Relaxed crystal structures

LiZrIn6 (P4/mmm), relaxed in r2SCAN:
{"group": "P4/mmm", "cell": {"a": 6.36, "c": 4.422}, "sites": [["Li", "1a", 0, 0, 0], ["Zr", "1c", 0.5, 0.5, 0], ["In", "2f", 0, 0.5, 0], ["In", "4k", 0.2463, 0.2463, 0.5]]}

DyAuIn (P-62m), relaxed in r2SCAN:
{"group": "P-62m", "cell": {"a": 7.741, "c": 3.919}, "sites": [["Dy", "3f", 0.4032, 0, 0], ["Au", "1a", 0, 0, 0], ["Au", "2d", "1/3", "2/3", 0.5], ["In", "3g", 0.7375, 0, 0.5]]}

DyAuIn (P-62m), relaxed in PBEsol:
{"group": "P-62m", "cell": {"a": 7.691, "c": 3.866}, "sites": [["Dy", "3f", 0.4026, 0, 0], ["Au", "1a", 0, 0, 0], ["Au", "2d", "1/3", "2/3", 0.5], ["In", "3g", 0.7366, 0, 0.5]]}

TbPtIn (P-62m), relaxed in r2SCAN:
{"group": "P-62m", "cell": {"a": 7.637, "c": 3.867}, "sites": [["Tb", "3f", 0.4071, 0, 0], ["Pt", "1a", 0, 0, 0], ["Pt", "2d", "1/3", "2/3", 0.5], ["In", "3g", 0.7406, 0, 0.5]]}

PrAu2In4 (Pnma), relaxed in r2SCAN:
{"group": "Pnma", "cell": {"a": 18.565, "b": 4.656, "c": 7.515}, "sites": [["Pr", "4c", 0.1426, 0.25, 0.0271], ["Au", "4c", 0.216, 0.25, 0.5352], ["Au", "4c", 0.4631, 0.25, 0.7463], ["In", "4c", 0.0653, 0.25, 0.4795], ["In", "4c", 0.3112, 0.25, 0.2372], ["In", "4c", 0.3154, 0.25, 0.8266], ["In", "4c", 0.4651, 0.25, 0.3636]]}

MgIrIn2 (Cmcm), relaxed in r2SCAN:
{"group": "Cmcm", "cell": {"a": 3.989, "b": 9.711, "c": 8.359}, "sites": [["Mg", "4c", 0, 0.0584, 0.25], ["Ir", "4c", 0, 0.7668, 0.25], ["In", "8f", 0, 0.3571, 0.0531]]}

Dy11Ni4In9 (Cmmm), relaxed in r2SCAN:
{"group": "Cmmm", "cell": {"a": 14.341, "b": 21.569, "c": 3.616}, "sites": [["Dy", "2a", 0, 0, 0], ["Dy", "4g", 0.3125, 0, 0], ["Dy", "4i", 0, 0.1611, 0], ["Dy", "4i", 0, 0.3745, 0], ["Dy", "8p", 0.248, 0.1685, 0], ["Ni", "8q", 0.1523, 0.3987, 0.5], ["In", "2c", 0.5, 0, 0.5], ["In", "8q", 0.1047, 0.2636, 0.5], ["In", "8q", 0.1486, 0.0708, 0.5]]}
